Relaxed point defects in Zn2TaN3 (Cmc21)

Each is one defect in a periodic cell, named by the atoms that it adds and removes. Nearby atoms may have rearranged, and its site needn't be the most stable one. Unless it was free, the lattice is the bulk crystal's, which may come from another functional.

Zn in place of one N atom (N35Ta12Zn25, charge -3), loosely relaxed in r2SCAN:
72
Lattice="-9.7979 0 0 -4.8989 -8.5999 0 0 0 10.7522" pbc="T T T"
Ta -9.802 -6.727 0.01
Ta -4.909 -3.814 0.018
Zn -11.492 -3.794 0.08
Zn -8.116 -3.79 0.072
Zn -6.591 -0.931 0.057
Zn -3.206 -0.937 0.058
N -9.804 -0.954 1.783
N -13.103 -6.666 1.94
N -6.494 -6.679 1.948
N -9.802 -6.645 1.981
N -4.91 -3.73 2.001
N -11.366 -3.856 2.081
N -8.241 -3.847 2.076
N -6.466 -0.973 2.073
N -3.333 -0.971 2.079
Ta -4.891 -7.646 2.445
Zn -11.548 -7.66 2.719
Zn -8.048 -7.665 2.731
Ta -9.797 -4.775 2.672
Zn -6.589 -4.849 2.735
Zn -3.223 -4.844 2.742
Zn -8.166 -1.908 2.715
Ta -4.897 -1.875 2.71
Zn -1.63 -1.908 2.715
N -9.794 -4.849 4.647
N -11.308 -7.619 4.729
N -8.287 -7.619 4.742
N -8.142 -1.986 4.702
N -4.895 -1.967 4.683
N -1.647 -2.007 4.703
Zn -4.894 -7.738 4.824
N -6.495 -4.718 4.75
N -3.336 -4.711 4.755
Ta -9.804 -6.687 5.393
Zn -11.488 -3.828 5.449
Zn -8.122 -3.818 5.45
Ta -4.919 -3.833 5.365
Zn -6.656 -0.89 5.388
Zn -3.134 -0.9 5.392
Zn -12.863 -6.589 5.51
Zn -6.728 -6.587 5.512
Ta -9.798 -1.36 5.509
N -9.801 -6.621 7.402
N -4.908 -3.722 7.357
N -6.454 -0.955 7.429
N -3.332 -0.948 7.435
N -13.032 -6.593 7.546
N -6.559 -6.591 7.544
N -11.36 -3.859 7.48
N -8.236 -3.853 7.483
N -9.794 -1.031 7.489
Ta -4.893 -7.603 7.562
Ta -4.889 -1.864 8.046
Zn -11.478 -7.666 8.127
Zn -8.11 -7.663 8.132
Ta -9.793 -4.769 8.097
Zn -8.084 -1.94 8.102
Zn -1.7 -1.943 8.101
Zn -6.575 -4.745 8.166
Zn -3.22 -4.748 8.169
N -4.895 -7.752 9.802
N -4.894 -1.963 10.031
N -11.357 -7.644 10.146
N -9.792 -4.857 10.078
N -8.181 -1.924 10.113
N -1.616 -1.936 10.113
N -8.24 -7.642 10.15
N -6.459 -4.745 10.178
N -3.35 -4.736 10.176
Zn -13.11 -6.72 10.648
Ta -9.803 -0.967 10.565
Zn -6.492 -6.722 10.657

Zn in place of one N atom (N35Ta12Zn25, charge +2, atomic moments summing to 0.6 μB), loosely relaxed in r2SCAN:
72
Lattice="-9.7979 0 0 -4.8989 -8.5999 0 0 0 10.7522" pbc="T T T"
Zn -11.419 -3.796 0.012
Ta -9.802 -0.969 0.024
Zn -6.56 -6.673 0.064
Ta -4.904 -3.877 0.053
Zn -8.122 -3.797 0.061
Zn -6.59 -0.974 0.051
Zn -3.207 -0.951 0.062
Zn -12.695 -6.002 1.408
N -9.784 -6.658 1.985
N -4.986 -3.703 2.03
N -9.792 -0.798 2.011
N -6.413 -6.726 2.106
N -11.468 -3.953 2.079
N -8.285 -3.852 2.086
N -6.504 -0.988 2.069
N -3.343 -0.98 2.077
Zn -11.442 -7.737 2.743
Zn -8.073 -7.706 2.749
Ta -4.808 -7.501 2.713
Ta -9.823 -4.797 2.693
Zn -8.149 -1.943 2.724
Zn -1.684 -1.913 2.706
Ta -4.928 -1.848 2.715
Zn -6.636 -4.799 2.783
Zn -3.366 -4.409 3.064
N -4.907 -7.676 4.647
N -9.812 -4.861 4.668
N -4.919 -1.976 4.701
N -8.26 -1.913 4.745
N -1.598 -1.927 4.726
N -11.408 -7.633 4.757
N -8.247 -7.642 4.754
N -6.488 -4.752 4.796
N -3.359 -4.72 4.966
Ta -9.832 -0.989 5.302
Zn -13.02 -6.658 5.442
Ta -9.812 -6.723 5.355
Zn -6.63 -6.648 5.409
Zn -8.144 -3.795 5.442
Zn -6.627 -0.948 5.411
Zn -3.226 -0.944 5.442
Zn -11.444 -3.769 5.499
Ta -4.975 -3.806 5.471
N -9.785 -6.634 7.332
N -9.835 -0.942 7.278
N -6.507 -6.705 7.425
N -6.482 -1.051 7.428
N -13.14 -6.737 7.548
N -8.241 -3.852 7.471
N -11.36 -3.848 7.515
N -4.925 -3.776 7.459
N -3.343 -0.997 7.472
Zn -11.377 -7.752 7.957
Ta -4.98 -7.691 7.972
Zn -3.224 -4.776 8.043
Zn -8.123 -7.695 8.112
Ta -9.784 -4.783 8.077
Zn -8.142 -1.954 8.114
Ta -4.903 -1.902 8.108
Zn -1.687 -1.938 8.137
Zn -6.616 -4.827 8.154
Zn -12.97 -6.842 9.893
N -4.959 -7.75 9.954
N -11.255 -7.735 10.038
N -8.178 -7.642 10.146
N -9.774 -4.894 10.065
N -4.873 -2.035 10.093
N -8.251 -1.896 10.147
N -6.459 -4.769 10.187
N -1.553 -1.915 10.177
N -3.295 -4.891 10.314
Ta -9.756 -6.762 10.738

Zn in place of one N atom (N35Ta12Zn25, charge +4, atomic moments summing to 0.6 μB), loosely relaxed in r2SCAN:
72
Lattice="-9.7979 0 0 -4.8989 -8.5999 0 0 0 10.7522" pbc="T T T"
Ta -9.815 -6.756 0.022
Zn -11.47 -3.856 0.028
Zn -8.123 -3.867 0.031
Ta -4.912 -3.838 0.024
Zn -6.595 -1.006 0.068
Zn -3.208 -1.003 0.059
Ta -4.918 -7.622 1.696
N -9.807 -0.97 1.939
N -9.823 -6.634 2.003
N -4.911 -3.746 2.016
N -6.499 -6.666 2.124
N -11.339 -3.813 2.055
N -8.253 -3.819 2.058
N -6.485 -0.961 2.101
N -3.327 -0.971 2.09
N -13.177 -6.65 2.236
Zn -8.124 -7.684 2.748
Ta -9.795 -4.766 2.677
Zn -6.634 -4.732 2.674
Zn -3.161 -4.697 2.675
Zn -8.116 -1.929 2.716
Ta -4.902 -1.871 2.694
Zn -1.688 -1.924 2.72
Zn -11.504 -7.671 2.766
Zn -4.833 -6.323 4.071
N -9.787 -4.876 4.664
N -4.894 -2 4.687
N -11.387 -7.662 4.796
N -8.223 -7.667 4.774
N -6.387 -4.898 4.75
N -3.366 -4.841 4.774
N -8.29 -1.89 4.774
N -1.506 -1.872 4.773
Ta -9.792 -0.866 5.267
Ta -9.8 -6.741 5.368
Zn -11.416 -3.794 5.4
Zn -8.163 -3.809 5.392
Ta -4.9 -3.826 5.409
Zn -6.592 -0.959 5.448
Zn -3.208 -0.961 5.442
Zn -12.71 -6.567 5.729
Zn -6.853 -6.613 5.676
N -9.794 -0.838 7.243
N -9.803 -6.66 7.344
N -11.364 -3.902 7.4
N -8.215 -3.902 7.394
N -4.9 -3.784 7.366
N -6.46 -1.013 7.443
N -3.334 -1.007 7.441
N -13.165 -6.75 7.609
N -6.432 -6.769 7.576
Ta -9.788 -4.794 8.039
Zn -8.09 -2.005 8.031
Zn -1.699 -1.993 8.024
Zn -11.437 -7.756 8.147
Zn -8.155 -7.752 8.146
Zn -6.57 -4.79 8.125
Zn -3.219 -4.767 8.139
Ta -4.893 -1.913 8.074
Ta -4.899 -7.707 8.191
N -9.796 -4.91 10.029
N -8.183 -1.995 10.041
N -1.614 -1.992 10.035
N -6.458 -4.771 10.14
N -4.896 -2.003 10.059
N -11.355 -7.715 10.164
N -8.267 -7.706 10.158
N -3.343 -4.754 10.158
N -4.884 -7.832 10.333
Zn -12.857 -6.602 10.611
Zn -6.783 -6.594 10.675
Ta -9.801 -1.277 10.716

Zn in place of one N atom (N35Ta12Zn25, charge -2, atomic moments summing to 0.6 μB), loosely relaxed in r2SCAN:
72
Lattice="-9.7979 0 0 -4.8989 -8.5999 0 0 0 10.7522" pbc="T T T"
Ta -9.806 -6.73 0.01
Ta -4.908 -3.825 0.011
Zn -11.493 -3.808 0.076
Zn -8.115 -3.803 0.07
Zn -6.588 -0.936 0.056
Zn -3.208 -0.942 0.054
N -9.804 -0.957 1.774
N -13.098 -6.662 1.96
N -6.495 -6.673 1.966
N -9.802 -6.642 1.984
N -4.907 -3.728 1.995
N -11.361 -3.85 2.081
N -8.24 -3.843 2.077
N -6.466 -0.968 2.074
N -3.331 -0.965 2.074
Ta -4.891 -7.644 2.397
Zn -11.536 -7.66 2.718
Zn -8.058 -7.664 2.724
Ta -9.795 -4.771 2.672
Zn -6.582 -4.826 2.722
Zn -3.222 -4.824 2.726
Zn -8.162 -1.908 2.705
Ta -4.894 -1.87 2.698
Zn -1.633 -1.907 2.702
N -11.345 -7.605 4.742
N -8.252 -7.603 4.745
N -9.793 -4.853 4.653
N -6.488 -4.692 4.742
N -3.325 -4.681 4.742
N -8.147 -1.952 4.7
N -1.639 -1.957 4.7
N -4.893 -1.947 4.677
Zn -4.894 -7.756 4.815
Ta -9.802 -6.694 5.38
Zn -11.477 -3.802 5.443
Zn -8.124 -3.806 5.448
Ta -4.912 -3.81 5.361
Zn -6.633 -0.891 5.394
Zn -3.159 -0.896 5.395
Zn -12.864 -6.512 5.516
Zn -6.722 -6.521 5.524
Ta -9.793 -1.414 5.546
N -9.804 -6.628 7.376
N -4.908 -3.73 7.35
N -6.458 -0.966 7.429
N -3.333 -0.96 7.431
N -13.049 -6.627 7.527
N -6.552 -6.621 7.535
N -11.369 -3.877 7.473
N -8.234 -3.865 7.478
N -9.797 -1.036 7.527
Ta -4.899 -7.62 7.68
Ta -4.892 -1.873 8.049
Zn -11.473 -7.678 8.123
Zn -8.122 -7.677 8.128
Ta -9.795 -4.779 8.089
Zn -8.073 -1.96 8.121
Zn -1.717 -1.967 8.114
Zn -6.573 -4.76 8.16
Zn -3.23 -4.767 8.16
N -4.899 -7.743 9.826
N -4.894 -1.973 10.033
N -11.358 -7.648 10.139
N -8.245 -7.645 10.143
N -9.793 -4.866 10.069
N -8.18 -1.935 10.123
N -1.619 -1.949 10.118
N -6.459 -4.754 10.167
N -3.349 -4.75 10.164
Ta -9.805 -0.986 10.559
Zn -13.088 -6.717 10.662
Zn -6.521 -6.715 10.668

Ta in place of one N atom (N35Ta13Zn24, charge +2), loosely relaxed in r2SCAN:
72
Lattice="-9.7979 0 0 -4.8989 -8.5999 0 0 0 10.7522" pbc="T T T"
Zn -6.626 -6.677 0.046
Zn -8.03 -3.747 0.025
Zn -3.215 -0.979 0.048
Ta -4.854 -3.896 0.071
Zn -6.58 -0.903 0.086
Ta -12.094 -5.846 1.268
N -9.992 -6.467 1.889
N -8.247 -3.81 2.039
N -5.042 -3.669 2.023
N -9.804 -0.813 1.969
N -6.377 -6.702 2.063
N -11.464 -4.036 2.055
N -6.45 -0.989 2.087
N -3.308 -0.994 2.05
Ta -4.679 -7.504 2.501
Ta -9.748 -4.729 2.749
Zn -1.706 -1.992 2.693
Zn -8.099 -1.921 2.71
Ta -4.894 -1.847 2.747
Zn -7.857 -7.814 2.806
Zn -6.633 -4.806 2.753
Zn -11.627 -7.807 2.936
Zn -3.661 -4.772 3.057
N -4.774 -7.652 4.511
N -8.172 -7.634 4.743
N -9.76 -4.867 4.723
N -4.888 -1.954 4.737
N -8.184 -1.889 4.725
N -1.545 -1.918 4.684
N -6.435 -4.729 4.76
N -11.305 -7.661 4.89
N -3.344 -4.707 4.966
Ta -9.769 -0.942 5.207
Zn -6.509 -6.644 5.318
Zn -12.967 -6.665 5.448
Ta -9.734 -6.736 5.415
Zn -8.083 -3.769 5.412
Zn -3.174 -0.948 5.436
Zn -11.439 -3.757 5.455
Ta -4.937 -3.788 5.489
Zn -6.573 -0.954 5.518
N -9.795 -0.919 7.177
N -6.487 -6.669 7.339
N -9.763 -6.639 7.408
N -8.17 -3.802 7.425
N -13.121 -6.697 7.519
N -11.331 -3.832 7.489
N -4.886 -3.746 7.484
N -6.446 -0.958 7.545
N -3.319 -0.984 7.462
Ta -4.956 -7.663 7.869
Ta -9.719 -4.742 7.998
Zn -1.645 -1.903 8.027
Zn -8.062 -7.688 8.076
Zn -11.472 -7.645 8.117
Zn -6.568 -4.811 8.12
Zn -3.172 -4.811 8.059
Zn -8.123 -1.914 8.084
Ta -4.873 -1.879 8.139
N -5.232 -7.887 9.785
N -9.656 -4.823 9.977
N -8.212 -7.707 10.118
N -4.876 -2.043 10.124
N -1.577 -1.921 10.103
N -8.224 -1.849 10.118
N -6.398 -4.786 10.16
N -11.43 -7.497 10.294
N -3.2 -4.896 10.339
Zn -13.488 -7.07 10.508
Zn -11.319 -3.76 10.479
Ta -9.715 -6.686 10.662
Ta -9.83 -1.003 10.729

Ta in place of one N atom (N35Ta13Zn24, charge +4), loosely relaxed in r2SCAN:
72
Lattice="-9.7979 0 0 -4.8989 -8.5999 0 0 0 10.7522" pbc="T T T"
Zn -8.053 -3.749 0.033
Ta -9.78 -0.95 0.007
Zn -6.536 -6.67 0.066
Ta -4.888 -3.853 0.091
Zn -3.201 -0.954 0.062
Zn -6.57 -0.902 0.073
Ta -12.127 -5.721 1.311
N -10.112 -6.449 1.939
N -8.247 -3.844 2.04
N -5.062 -3.668 2.036
N -9.76 -0.81 2.01
N -6.296 -6.709 2.087
N -11.474 -4.02 2.097
N -6.458 -1.018 2.07
N -3.293 -0.996 2.061
Ta -4.695 -7.563 2.681
Zn -8.095 -1.959 2.724
Zn -1.695 -1.984 2.701
Ta -4.89 -1.838 2.744
Zn -7.764 -7.854 2.826
Zn -6.653 -4.822 2.771
Ta -9.757 -4.719 2.776
Zn -11.603 -7.853 2.853
Zn -3.743 -4.763 3.11
N -4.862 -7.687 4.606
N -8.192 -7.642 4.724
N -9.779 -4.867 4.743
N -4.911 -1.955 4.726
N -8.227 -1.915 4.737
N -1.579 -1.935 4.7
N -11.362 -7.671 4.826
N -6.478 -4.749 4.776
N -3.386 -4.737 5.025
Ta -9.807 -1 5.275
Ta -9.762 -6.753 5.36
Zn -12.989 -6.697 5.417
Zn -6.589 -6.634 5.401
Zn -11.445 -3.771 5.431
Zn -8.114 -3.783 5.447
Zn -3.205 -0.954 5.449
Ta -5 -3.779 5.483
Zn -6.607 -0.978 5.47
N -9.817 -0.94 7.246
N -9.75 -6.659 7.344
N -6.508 -6.693 7.411
N -11.323 -3.819 7.5
N -8.18 -3.819 7.456
N -4.931 -3.751 7.473
N -6.471 -1.007 7.498
N -3.341 -0.985 7.467
N -13.136 -6.73 7.582
Zn -3.206 -4.763 7.678
Zn -11.368 -7.708 7.902
Ta -5.003 -7.699 7.944
Ta -9.722 -4.774 7.992
Zn -8.101 -7.702 8.125
Zn -8.133 -1.934 8.119
Ta -4.89 -1.883 8.135
Zn -1.673 -1.896 8.063
Zn -6.582 -4.819 8.162
Zn -13.053 -6.795 9.73
N -4.981 -7.747 9.927
N -9.674 -4.845 9.976
N -4.864 -2.022 10.122
N -1.541 -1.859 10.127
N -8.217 -1.848 10.145
N -8.16 -7.664 10.167
N -6.402 -4.763 10.189
N -11.352 -7.528 10.294
Zn -11.315 -3.73 10.357
N -3.217 -4.923 10.472
Ta -9.687 -6.681 10.721

Ta in place of one N atom (N35Ta13Zn24, charge +6), loosely relaxed in r2SCAN:
72
Lattice="-9.7979 0 0 -4.8989 -8.5999 0 0 0 10.7522" pbc="T T T"
Zn -6.507 -6.684 0.036
Ta -4.9 -3.877 0.065
Zn -8.07 -3.735 0.056
Zn -3.199 -0.982 0.054
Zn -6.591 -0.888 0.093
Ta -12.088 -5.901 1.16
N -10.047 -6.487 1.955
N -5.01 -3.757 2.032
N -9.775 -0.783 1.999
N -6.361 -6.712 2.092
N -11.589 -4.198 2.082
N -8.308 -3.828 2.067
N -3.33 -0.99 2.065
N -6.489 -0.934 2.116
Ta -4.773 -7.544 2.647
Ta -4.916 -1.88 2.69
Zn -1.684 -1.861 2.708
Zn -7.861 -7.819 2.824
Zn -6.676 -4.802 2.783
Ta -9.805 -4.718 2.801
Zn -8.12 -1.936 2.751
Zn -11.166 -7.893 3.058
Zn -3.524 -4.529 3.122
N -4.87 -7.676 4.577
N -8.193 -7.648 4.741
N -9.768 -4.863 4.746
N -4.901 -1.962 4.659
N -1.569 -1.953 4.676
N -8.228 -1.906 4.748
N -6.482 -4.744 4.777
N -11.338 -7.642 4.959
N -3.368 -4.72 5.029
Zn -13.033 -6.676 5.34
Ta -9.81 -0.991 5.269
Ta -9.705 -6.717 5.434
Zn -6.574 -6.633 5.394
Zn -3.205 -0.977 5.437
Zn -11.412 -3.762 5.467
Zn -8.101 -3.766 5.468
Ta -5.008 -3.775 5.469
Zn -6.597 -1.024 5.467
N -9.833 -0.945 7.236
N -9.745 -6.654 7.415
N -6.522 -6.696 7.403
N -13.162 -6.719 7.548
N -11.321 -3.825 7.52
N -8.188 -3.821 7.47
N -4.948 -3.746 7.464
N -6.484 -1.028 7.497
N -3.364 -1.01 7.454
Zn -11.432 -7.714 7.603
Zn -3.217 -4.746 7.601
Ta -5.029 -7.71 7.935
Ta -9.72 -4.76 8.037
Zn -8.093 -7.732 8.102
Zn -8.149 -1.935 8.125
Zn -1.691 -1.899 8.061
Zn -6.592 -4.824 8.157
Ta -4.906 -1.888 8.158
Zn -13.015 -6.785 9.582
N -4.956 -7.746 9.924
N -9.688 -4.853 10.031
N -8.132 -7.701 10.141
N -1.546 -1.882 10.132
N -6.433 -4.77 10.2
N -4.9 -2.016 10.164
N -8.209 -1.836 10.158
Zn -11.37 -3.751 10.329
N -11.415 -7.39 10.538
N -3.237 -4.962 10.479
Ta -9.605 -6.692 10.727
Ta -9.79 -0.951 10.74

Ta in place of one N atom (N35Ta13Zn24, charge -2), loosely relaxed in r2SCAN:
72
Lattice="-9.7979 0 0 -4.8989 -8.5999 0 0 0 10.7522" pbc="T T T"
Ta -4.819 -3.898 0.093
Zn -8.01 -3.768 0.067
Ta -9.774 -0.947 0.138
Zn -6.584 -0.855 0.094
Zn -3.219 -0.932 0.064
Ta -11.995 -5.831 1.253
N -9.866 -6.544 1.89
N -11.471 -3.892 1.947
N -6.387 -6.712 2.015
N -8.285 -3.908 2.057
N -5.018 -3.689 2.06
N -9.808 -0.984 2.145
N -6.463 -1.045 2.096
N -3.349 -0.96 2.068
Ta -4.649 -7.489 2.334
Zn -7.99 -7.701 2.712
Zn -6.641 -4.842 2.735
Zn -8.126 -2.012 2.711
Zn -1.711 -1.987 2.678
Ta -9.855 -4.766 2.786
Ta -4.892 -1.863 2.763
Zn -11.657 -7.818 2.893
Zn -3.619 -4.869 3.07
N -4.777 -7.707 4.556
N -8.18 -7.63 4.715
N -8.15 -1.941 4.74
N -1.605 -1.93 4.7
N -9.802 -4.867 4.777
N -6.439 -4.748 4.762
N -4.894 -1.954 4.759
N -11.293 -7.682 4.874
N -3.353 -4.69 5.001
Ta -9.772 -0.983 5.142
Zn -6.466 -6.697 5.249
Zn -12.995 -6.686 5.386
Ta -9.737 -6.744 5.413
Zn -8.09 -3.805 5.434
Zn -3.18 -0.935 5.427
Ta -4.947 -3.792 5.496
Zn -11.46 -3.746 5.488
Zn -6.588 -0.965 5.52
N -9.791 -0.937 7.125
N -6.512 -6.658 7.298
N -13.098 -6.662 7.439
N -9.76 -6.625 7.396
N -11.341 -3.803 7.513
N -8.185 -3.795 7.46
N -4.902 -3.731 7.484
N -6.465 -0.97 7.546
N -3.335 -0.979 7.459
Ta -4.939 -7.649 7.777
Ta -9.746 -4.733 8.023
Zn -8.058 -7.677 8.085
Zn -11.495 -7.631 8.104
Zn -6.57 -4.824 8.132
Zn -8.16 -1.895 8.147
Zn -1.627 -1.859 8.092
Zn -3.161 -4.827 8.182
Ta -4.884 -1.874 8.154
N -5.168 -7.91 9.641
N -9.681 -4.797 9.991
N -8.197 -7.675 10.102
N -11.41 -7.506 10.142
N -6.372 -4.784 10.144
N -4.886 -2.025 10.13
N -1.575 -1.771 10.117
N -3.175 -4.735 10.247
N -8.211 -1.849 10.185
Zn -13.452 -7.168 10.584
Zn -11.318 -3.597 10.635
Ta -9.731 -6.672 10.669
Zn -6.526 -6.73 10.728

Ta in place of one N atom (N35Ta13Zn24, charge -4), loosely relaxed in r2SCAN:
72
Lattice="-9.7979 0 0 -4.8989 -8.5999 0 0 0 10.7522" pbc="T T T"
Ta -4.908 -3.826 0.007
Zn -11.462 -3.703 0.037
Zn -8.116 -3.724 0.04
Ta -9.827 -6.667 0.052
Zn -6.622 -0.933 0.09
Zn -3.194 -0.926 0.088
N -6.637 -6.748 1.867
N -9.809 -1.138 1.895
N -9.842 -6.618 2.028
N -4.924 -3.777 1.988
N -8.21 -3.87 2.065
N -11.342 -3.82 2.058
N -6.489 -0.995 2.102
N -3.359 -1.021 2.098
Ta -4.983 -7.687 2.23
N -13.146 -6.659 2.256
Zn -6.6 -4.912 2.649
Zn -8.133 -7.71 2.715
Ta -9.788 -4.744 2.684
Zn -3.159 -4.738 2.683
Zn -8.184 -1.935 2.742
Ta -4.926 -1.919 2.711
Zn -11.541 -7.693 2.763
Zn -1.64 -1.902 2.759
Ta -4.813 -6.279 4.467
N -8.357 -7.697 4.713
N -6.432 -4.87 4.729
N -9.774 -4.804 4.65
N -4.913 -2.029 4.673
N -11.184 -7.715 4.751
N -3.268 -4.757 4.761
N -8.211 -1.886 4.76
N -1.594 -1.842 4.761
Ta -9.785 -0.792 5.171
Ta -9.776 -6.658 5.409
Zn -8.059 -3.791 5.392
Zn -11.451 -3.734 5.42
Zn -6.568 -1.002 5.439
Zn -3.25 -0.989 5.411
Ta -4.87 -3.873 5.533
Zn -6.852 -6.996 5.684
Zn -12.661 -7.029 5.783
N -9.788 -0.854 7.2
Ta -4.886 -7.424 7.437
N -9.801 -6.581 7.406
N -8.227 -3.779 7.429
N -11.321 -3.772 7.457
N -4.867 -3.725 7.527
N -6.441 -0.965 7.477
N -3.334 -0.961 7.452
N -6.695 -6.611 7.622
N -12.885 -6.616 7.69
Zn -8.204 -1.827 8.035
Zn -1.569 -1.81 8.038
Ta -9.77 -4.709 8.071
Ta -4.876 -1.852 8.13
Zn -8.189 -7.698 8.207
Zn -3.124 -4.751 8.204
Zn -6.617 -4.745 8.154
Zn -11.397 -7.705 8.271
N -4.924 -7.715 9.628
N -9.791 -4.806 10.057
N -8.216 -1.85 10.08
N -4.894 -1.942 10.113
N -1.592 -1.839 10.085
N -8.32 -7.643 10.196
N -6.475 -4.737 10.18
N -3.316 -4.749 10.24
N -11.384 -7.617 10.28
Zn -13.212 -6.77 10.618
Zn -6.49 -6.762 10.554
Ta -9.8 -0.862 10.651

Ta in place of one N atom (N35Ta13Zn24, charge +3, atomic moments summing to 0.6 μB), loosely relaxed in r2SCAN:
72
Lattice="-9.7979 0 0 -4.8989 -8.5999 0 0 0 10.7522" pbc="T T T"
Zn -8.061 -3.745 0.046
Zn -6.553 -6.67 0.065
Ta -4.886 -3.874 0.103
Zn -3.197 -0.961 0.063
Zn -6.576 -0.898 0.09
Ta -12.186 -5.862 1.298
N -10.069 -6.489 1.931
N -8.282 -3.83 2.049
N -9.762 -0.787 1.983
N -6.346 -6.688 2.079
N -11.526 -4.08 2.105
N -5.047 -3.674 2.057
N -6.454 -1.025 2.084
N -3.295 -0.994 2.058
Ta -4.678 -7.495 2.593
Zn -1.694 -1.987 2.681
Zn -8.113 -1.942 2.714
Zn -7.797 -7.833 2.818
Zn -6.658 -4.802 2.763
Ta -9.791 -4.744 2.757
Ta -4.886 -1.842 2.751
Zn -11.63 -7.857 2.912
Zn -3.66 -4.751 3.123
N -4.825 -7.661 4.572
N -8.178 -7.652 4.74
N -9.777 -4.879 4.731
N -4.902 -1.952 4.739
N -8.214 -1.908 4.734
N -1.561 -1.923 4.68
N -6.473 -4.741 4.773
N -11.326 -7.684 4.886
N -3.365 -4.717 5.058
Ta -9.791 -0.968 5.239
Ta -9.74 -6.753 5.389
Zn -12.981 -6.695 5.374
Zn -6.555 -6.641 5.363
Zn -11.412 -3.755 5.427
Zn -8.117 -3.783 5.431
Zn -3.19 -0.961 5.449
Ta -4.993 -3.777 5.484
Zn -6.598 -0.984 5.496
N -9.81 -0.937 7.215
N -6.507 -6.682 7.386
N -9.744 -6.648 7.381
N -8.178 -3.816 7.45
N -11.312 -3.811 7.49
N -4.932 -3.749 7.476
N -6.46 -1.002 7.526
N -3.325 -0.995 7.475
N -13.125 -6.722 7.594
Zn -3.194 -4.758 7.66
Zn -11.366 -7.7 7.95
Ta -5.001 -7.694 7.911
Ta -9.721 -4.758 8.009
Zn -8.085 -7.703 8.116
Zn -8.133 -1.93 8.112
Ta -4.878 -1.889 8.149
Zn -1.65 -1.899 8.073
Zn -6.582 -4.816 8.161
Zn -13.115 -6.782 9.725
N -5.036 -7.764 9.881
N -9.688 -4.836 9.992
N -4.861 -2.033 10.133
N -1.537 -1.885 10.137
N -8.212 -1.847 10.138
N -8.177 -7.674 10.154
N -6.416 -4.763 10.187
N -11.393 -7.509 10.327
Zn -11.353 -3.755 10.433
N -3.233 -4.913 10.45
Ta -9.696 -6.681 10.718
Ta -9.782 -0.947 10.744

Ta in place of one N atom (N35Ta13Zn24, charge +1, atomic moments summing to 0.7 μB), loosely relaxed in r2SCAN:
72
Lattice="-9.7979 0 0 -4.8989 -8.5999 0 0 0 10.7522" pbc="T T T"
Zn -6.621 -6.673 0.041
Zn -8.042 -3.759 0.033
Zn -3.199 -0.976 0.048
Ta -4.848 -3.895 0.077
Zn -6.578 -0.896 0.083
Ta -12.025 -5.878 1.324
N -9.933 -6.505 1.89
N -11.458 -3.964 1.993
N -8.27 -3.823 2.044
N -5.037 -3.663 2.036
N -3.315 -0.974 2.049
N -9.792 -0.803 1.955
N -6.373 -6.69 2.058
N -6.455 -1.022 2.084
Ta -4.68 -7.495 2.516
Zn -6.645 -4.798 2.748
Zn -1.707 -1.996 2.662
Zn -8.117 -1.939 2.704
Zn -7.882 -7.778 2.784
Ta -9.782 -4.741 2.759
Ta -4.886 -1.844 2.754
Zn -11.637 -7.85 2.946
Zn -3.66 -4.772 3.053
N -4.775 -7.654 4.527
N -8.169 -7.634 4.74
N -9.779 -4.871 4.738
N -4.889 -1.95 4.746
N -8.192 -1.897 4.726
N -1.548 -1.913 4.67
N -6.44 -4.729 4.762
N -11.299 -7.676 4.899
N -3.347 -4.694 4.971
Ta -9.774 -0.944 5.208
Zn -6.51 -6.644 5.315
Zn -12.957 -6.653 5.436
Ta -9.733 -6.742 5.416
Zn -8.094 -3.78 5.412
Zn -3.171 -0.944 5.429
Zn -11.444 -3.751 5.458
Ta -4.94 -3.787 5.492
Zn -6.58 -0.965 5.523
N -9.798 -0.922 7.18
N -6.488 -6.67 7.337
N -9.764 -6.642 7.405
N -8.181 -3.813 7.43
N -13.122 -6.692 7.489
N -11.339 -3.836 7.486
N -4.89 -3.746 7.483
N -6.45 -0.97 7.542
N -3.318 -0.986 7.456
Ta -4.947 -7.657 7.861
Ta -9.735 -4.748 8.01
Zn -1.646 -1.91 8.035
Zn -11.483 -7.651 8.123
Zn -8.063 -7.689 8.078
Zn -6.57 -4.813 8.13
Zn -3.17 -4.819 8.126
Zn -8.125 -1.926 8.088
Ta -4.872 -1.88 8.139
N -5.195 -7.861 9.78
N -9.678 -4.837 9.986
N -8.2 -7.707 10.112
N -4.869 -2.038 10.121
N -8.221 -1.856 10.118
N -1.559 -1.911 10.096
N -11.42 -7.526 10.221
N -6.401 -4.779 10.159
N -3.223 -4.865 10.29
Zn -13.457 -7.016 10.51
Zn -11.34 -3.75 10.554
Ta -9.724 -6.706 10.666
Ta -9.815 -0.985 10.72
